Relaxed surfaces of Mn3Sb (Pm-3m)

Miller indices refer to the conventional cell with roughly a = 4.0 Å. A slab's termination, or an adsorbate's site, needn't be the most stable one. Unless it was free, the lattice is the bulk crystal's, which may come from another functional.

A (111) slab (15 Mn and 5 Sb atoms, net moment 18.1 μB), relaxed in r2SCAN:
20
Lattice="5.6429 0 0 2.8215 4.9642 0 0 0 23.5658" pbc="T T F"
Sb 5.643 0.086 6.808
Mn 4.215 2.542 7.129
Mn 7.071 2.542 7.129
Mn 2.821 0.116 7.167
Mn 1.395 0.875 9.428
Mn 4.248 0.875 9.428
Mn 2.821 3.398 9.412
Sb 5.643 3.376 9.464
Sb 2.821 1.757 11.783
Mn 5.643 1.757 11.783
Mn 4.232 4.239 11.783
Mn 7.054 4.239 11.783
Sb 5.643 0.138 14.101
Mn 4.248 2.639 14.137
Mn 7.038 2.639 14.137
Mn 2.821 0.116 14.154
Mn 1.428 0.973 16.436
Mn 4.215 0.973 16.436
Mn 2.821 3.398 16.399
Sb 5.643 3.428 16.757

A (110) slab (24 Mn and 8 Sb atoms, net moment 29.8 μB), relaxed in r2SCAN:
32
Lattice="5.6429 0 0 0 8.169 0 0 0 25.5658" pbc="T T F"
Mn 1.452 6.127 7.223
Mn 4.191 6.127 7.223
Sb 0 0.029 8.365
Sb 0 4.055 8.365
Mn 2.821 4.172 8.551
Mn 2.821 8.081 8.551
Mn 1.408 2.042 9.832
Mn 4.235 2.042 9.832
Mn 1.376 6.127 10
Mn 4.267 6.127 10
Mn 0 0.015 11.322
Mn 0 4.069 11.322
Sb 2.821 0.001 11.373
Sb 2.821 4.083 11.373
Mn 1.417 2.042 12.762
Mn 4.226 2.042 12.762
Mn 1.404 6.127 12.804
Mn 4.238 6.127 12.804
Sb 0 4.086 14.193
Mn 2.821 4.1 14.244
Sb 0 8.168 14.193
Mn 2.821 8.154 14.244
Mn 1.446 2.042 15.566
Mn 4.197 2.042 15.566
Mn 1.413 6.127 15.734
Mn 4.23 6.127 15.734
Mn 0 0.088 17.015
Mn 0 3.997 17.015
Sb 2.821 4.114 17.201
Sb 2.821 8.14 17.201
Mn 1.369 2.042 18.342
Mn 4.273 2.042 18.342

A (221) slab (48 Mn and 16 Sb atoms, net moment 58 μB), relaxed in r2SCAN:
64
Lattice="5.6429 0 0 0 17.2851 0 0 0 24.9475" pbc="T T F"
Mn 1.357 1.357 7.194
Mn 4.286 1.357 7.194
Sb 0 7.609 7.577
Sb 2.821 16.264 7.584
Mn 2.821 7.663 7.802
Mn 0 16.417 7.925
Mn 1.367 5.31 8.459
Mn 4.276 5.31 8.459
Mn 1.434 14.018 8.582
Mn 4.209 14.018 8.582
Sb 2.821 2.975 8.92
Sb 0 11.645 8.883
Mn 0 2.932 8.991
Mn 2.821 11.67 9.136
Mn 1.393 9.226 9.594
Mn 4.249 9.226 9.594
Mn 1.437 0.522 9.86
Mn 4.206 0.522 9.86
Mn 0 6.828 10.382
Sb 2.821 6.777 10.468
Mn 2.821 15.479 10.513
Sb 0 15.452 10.58
Mn 1.41 4.39 11.123
Mn 4.232 4.39 11.123
Mn 1.394 13.044 11.185
Mn 4.249 13.044 11.185
Mn 0 10.672 11.678
Sb 2.821 10.651 11.746
Sb 0 2.032 11.802
Mn 2.821 2.051 11.787
Mn 1.41 8.262 12.39
Mn 4.233 8.262 12.39
Mn 1.41 16.921 12.558
Mn 4.233 16.921 12.558
Sb 0 5.866 13.146
Mn 2.821 5.847 13.16
Sb 2.821 14.532 13.201
Mn 0 14.511 13.27
Mn 1.41 3.508 13.824
Mn 4.232 3.508 13.824
Mn 1.394 12.139 13.762
Mn 4.249 12.139 13.762
Sb 0 9.731 14.368
Mn 2.821 9.704 14.434
Sb 2.821 1.12 14.48
Mn 0 1.07 14.565
Mn 1.437 7.375 15.087
Mn 4.206 7.375 15.087
Mn 1.393 15.957 15.354
Mn 4.249 15.957 15.354
Mn 2.821 13.513 15.812
Sb 2.821 4.922 16.027
Mn 0 4.966 15.956
Sb 0 13.538 16.065
Mn 1.434 11.165 16.366
Mn 4.209 11.165 16.366
Mn 1.367 2.588 16.488
Mn 4.276 2.588 16.488
Mn 0 8.766 17.022
Mn 2.821 0.235 17.146
Sb 0 0.288 17.371
Sb 2.821 8.919 17.363
Mn 1.357 6.541 17.753
Mn 4.286 6.541 17.753

A (100) slab (9 Mn and 3 Sb atoms, net moment 11.5 μB), relaxed in r2SCAN with the first 4 atoms held:
12
Lattice="3.9901 0 0 0 4.0845 0 0 0 24.2553" pbc="T T F"
Mn 1.995 0 11.13
Mn 0 2.042 11.13
Sb 0 0 13.125
Mn 1.995 2.042 13.125
Mn 0 2.042 6.935
Mn 1.995 0 7.023
Sb 0 0 9.091
Mn 1.995 2.042 9.103
Mn 0 2.042 15.115
Mn 1.995 0 15.171
Mn 1.995 2.042 17.082
Sb 0 0 17.237
